Relaxed structures from a DFT study of the 180° domain wall on (010) in polar orthorhombic (Pca21) ZrO2

They can include metastable forms and reference structures, such as a clean host or a free molecule. Learned potentials proposed many of the starting structures, and made any amorphous part.

The unit cell (ZrO2), relaxed in r2SCAN+rVV10:
{"group": "Pca2_1", "cell": {"a": 5.324, "b": 5.111, "c": 5.052}, "sites": [["O", "4a", 0.1338, 0.5677, 0.6376], ["O", "4a", 0.2278, 0.0351, 0.2457], ["Zr", "4a", 0.0303, 0.766, 0.9967]]}

The unit cell (ZrO2), relaxed in LDA:
{"group": "Pca2_1", "cell": {"a": 5.265, "b": 5.066, "c": 4.996}, "sites": [["O", "4a", 0.1332, 0.5699, 0.6366], ["O", "4a", 0.2314, 0.0369, 0.2452], ["Zr", "4a", 0.0311, 0.7669, 0.9982]]}

The unit cell (ZrO2), relaxed in HSE06:
{"group": "Pca2_1", "cell": {"a": 5.32, "b": 5.108, "c": 5.055}, "sites": [["O", "4a", 0.137, 0.5631, 0.6424], ["O", "4a", 0.2236, 0.0314, 0.244], ["Zr", "4a", 0.0304, 0.7649, 0.9936]]}

The unit cell (ZrO2), relaxed in r2SCAN:
{"group": "Pca2_1", "cell": {"a": 5.339, "b": 5.122, "c": 5.068}, "sites": [["O", "4a", 0.1356, 0.5648, 0.6405], ["O", "4a", 0.2247, 0.033, 0.2444], ["Zr", "4a", 0.03, 0.7653, 0.9951]]}

The unit cell (ZrO2), relaxed in PBEsol:
{"group": "Pca2_1", "cell": {"a": 5.309, "b": 5.101, "c": 5.039}, "sites": [["O", "4a", 0.1342, 0.5676, 0.6385], ["O", "4a", 0.2281, 0.0352, 0.2445], ["Zr", "4a", 0.0308, 0.7662, 0.997]]}
